Relaxed structures: P2Se3

In P2Se3, a fraction x of the P atoms was replaced by As. Every composition used one cell of 10 atoms with 4 of these sites, and the atoms and the lattice relaxed.

P2Se3 (C2/m), unstable to distortion according to a learned potential, relaxed in HSE06+D3 (VASP):
{"group": "C2/m", "cell": {"a": 12.85, "b": 3.519, "c": 10.731, "beta": 110.11}, "sites": [["P", "4i", 0.0432, 0, 0.7366], ["P", "4i", 0.2308, 0.5, 0.3527], ["Se", "4i", 0.1089, 0, 0.1999], ["Se", "4i", 0.1348, 0.5, 0.4922], ["Se", "4i", 0.1402, 0.5, 0.8718]]}

P2Se3 (C2/m), unstable to distortion according to a learned potential, relaxed in rev-vdW-DF2 (VASP):
{"group": "C2/m", "cell": {"a": 12.882, "b": 3.613, "c": 10.266, "beta": 111.71}, "sites": [["P", "4i", 0.0397, 0, 0.7319], ["P", "4i", 0.2267, 0.5, 0.3415], ["Se", "4i", 0.1026, 0, 0.1785], ["Se", "4i", 0.1302, 0.5, 0.4896], ["Se", "4i", 0.1487, 0.5, 0.873]]}

P2Se3 (C2/m), unstable to distortion according to a learned potential, relaxed in r2SCAN+D3(BJ) (VASP):
{"group": "C2/m", "cell": {"a": 13.174, "b": 3.562, "c": 10.323, "beta": 111.45}, "sites": [["P", "4i", 0.0404, 0, 0.736], ["P", "4i", 0.2236, 0.5, 0.3449], ["Se", "4i", 0.0999, 0, 0.1838], ["Se", "4i", 0.1367, 0.5, 0.4969], ["Se", "4i", 0.1456, 0.5, 0.8708]]}

AsP3Se6 (Cm), unstable to distortion according to a learned potential, relaxed in rev-vdW-DF2 (VASP):
{"group": "Cm", "cell": {"a": 13.001, "b": 3.655, "c": 10.234, "beta": 111.66}, "sites": [["As", "2a", 0.0427, 0, 0.7261], ["P", "2a", 0.2226, 0.5, 0.3366], ["P", "2a", 0.2737, 0, 0.6597], ["P", "2a", 0.4635, 0.5, 0.2722], ["Se", "2a", 0.1014, 0, 0.1762], ["Se", "2a", 0.1289, 0.5, 0.4867], ["Se", "2a", 0.1534, 0.5, 0.8825], ["Se", "2a", 0.3555, 0, 0.1321], ["Se", "2a", 0.3667, 0, 0.5078], ["Se", "2a", 0.3916, 0.5, 0.8202]]}

AsP3Se6 (Cm), unstable to distortion according to a learned potential, relaxed in r2SCAN+D3(BJ) (VASP):
{"group": "Cm", "cell": {"a": 13.292, "b": 3.606, "c": 10.278, "beta": 111.62}, "sites": [["As", "2a", 0.0425, 0, 0.7293], ["P", "2a", 0.2197, 0.5, 0.3404], ["P", "2a", 0.2769, 0, 0.657], ["P", "2a", 0.4633, 0.5, 0.2684], ["Se", "2a", 0.0989, 0, 0.1808], ["Se", "2a", 0.1351, 0.5, 0.4934], ["Se", "2a", 0.1496, 0.5, 0.879], ["Se", "2a", 0.3585, 0, 0.1345], ["Se", "2a", 0.3607, 0, 0.502], ["Se", "2a", 0.3947, 0.5, 0.8152]]}

AsPSe3 (C2/m), relaxed in HSE06+D3 (VASP):
{"group": "C2/m", "cell": {"a": 13.139, "b": 3.619, "c": 10.551, "beta": 111.04}, "sites": [["As", "4i", 0.0414, 0, 0.7248], ["P", "4i", 0.2234, 0.5, 0.3442], ["Se", "4i", 0.1098, 0, 0.1943], ["Se", "4i", 0.1358, 0.5, 0.4906], ["Se", "4i", 0.1433, 0.5, 0.8727]]}

AsPSe3 (C2/m), relaxed in rev-vdW-DF2 (VASP):
{"group": "C2/m", "cell": {"a": 13.106, "b": 3.697, "c": 10.215, "beta": 111.51}, "sites": [["As", "4i", 0.04, 0, 0.7229], ["P", "4i", 0.2226, 0.5, 0.3356], ["Se", "4i", 0.1073, 0, 0.1776], ["Se", "4i", 0.132, 0.5, 0.4893], ["Se", "4i", 0.1497, 0.5, 0.8778]]}

AsPSe3 (C2/m), relaxed in r2SCAN+D3(BJ) (VASP):
{"group": "C2/m", "cell": {"a": 13.387, "b": 3.648, "c": 10.257, "beta": 111.6}, "sites": [["As", "4i", 0.0396, 0, 0.7258], ["P", "4i", 0.2193, 0.5, 0.3389], ["Se", "4i", 0.1044, 0, 0.1822], ["Se", "4i", 0.1375, 0.5, 0.4947], ["Se", "4i", 0.1461, 0.5, 0.8744]]}

As3PSe6 (Cm), relaxed in rev-vdW-DF2 (VASP):
{"group": "Cm", "cell": {"a": 13.311, "b": 3.726, "c": 10.246, "beta": 111.92}, "sites": [["As", "2a", 0.0389, 0, 0.7254], ["As", "2a", 0.2244, 0.5, 0.3303], ["As", "2a", 0.4646, 0.5, 0.278], ["P", "2a", 0.2777, 0, 0.6643], ["Se", "2a", 0.0993, 0, 0.1653], ["Se", "2a", 0.1326, 0.5, 0.4949], ["Se", "2a", 0.1498, 0.5, 0.8768], ["Se", "2a", 0.3503, 0, 0.1288], ["Se", "2a", 0.3699, 0, 0.514], ["Se", "2a", 0.3926, 0.5, 0.8222]]}

As3PSe6 (Cm), relaxed in r2SCAN+D3(BJ) (VASP):
{"group": "Cm", "cell": {"a": 13.528, "b": 3.679, "c": 10.308, "beta": 111.86}, "sites": [["As", "2a", 0.0389, 0, 0.7278], ["As", "2a", 0.2216, 0.5, 0.3341], ["As", "2a", 0.4635, 0.5, 0.2747], ["P", "2a", 0.2806, 0, 0.6612], ["Se", "2a", 0.0973, 0, 0.1711], ["Se", "2a", 0.1381, 0.5, 0.4996], ["Se", "2a", 0.1457, 0.5, 0.8739], ["Se", "2a", 0.3537, 0, 0.1311], ["Se", "2a", 0.3654, 0, 0.5095], ["Se", "2a", 0.3952, 0.5, 0.817]]}

As2Se3 (C2/m), unstable to distortion according to a learned potential, relaxed in HSE06+D3 (VASP):
{"group": "C2/m", "cell": {"a": 13.566, "b": 3.69, "c": 10.581, "beta": 112.14}, "sites": [["As", "4i", 0.037, 0, 0.7253], ["As", "4i", 0.2225, 0.5, 0.3382], ["Se", "4i", 0.0994, 0, 0.1804], ["Se", "4i", 0.1342, 0.5, 0.4929], ["Se", "4i", 0.1447, 0.5, 0.8651]]}

As2Se3 (C2/m), unstable to distortion according to a learned potential, relaxed in rev-vdW-DF2 (VASP):
{"group": "C2/m", "cell": {"a": 13.431, "b": 3.756, "c": 10.3, "beta": 111.96}, "sites": [["As", "4i", 0.0351, 0, 0.7255], ["As", "4i", 0.2255, 0.5, 0.3314], ["Se", "4i", 0.1016, 0, 0.1669], ["Se", "4i", 0.1293, 0.5, 0.4901], ["Se", "4i", 0.1487, 0.5, 0.872]]}

As2Se3 (C2/m), unstable to distortion according to a learned potential, relaxed in r2SCAN+D3(BJ) (VASP):
{"group": "C2/m", "cell": {"a": 13.607, "b": 3.71, "c": 10.366, "beta": 111.86}, "sites": [["As", "4i", 0.0361, 0, 0.7281], ["As", "4i", 0.2228, 0.5, 0.3348], ["Se", "4i", 0.0994, 0, 0.1727], ["Se", "4i", 0.1342, 0.5, 0.4943], ["Se", "4i", 0.1452, 0.5, 0.8697]]}
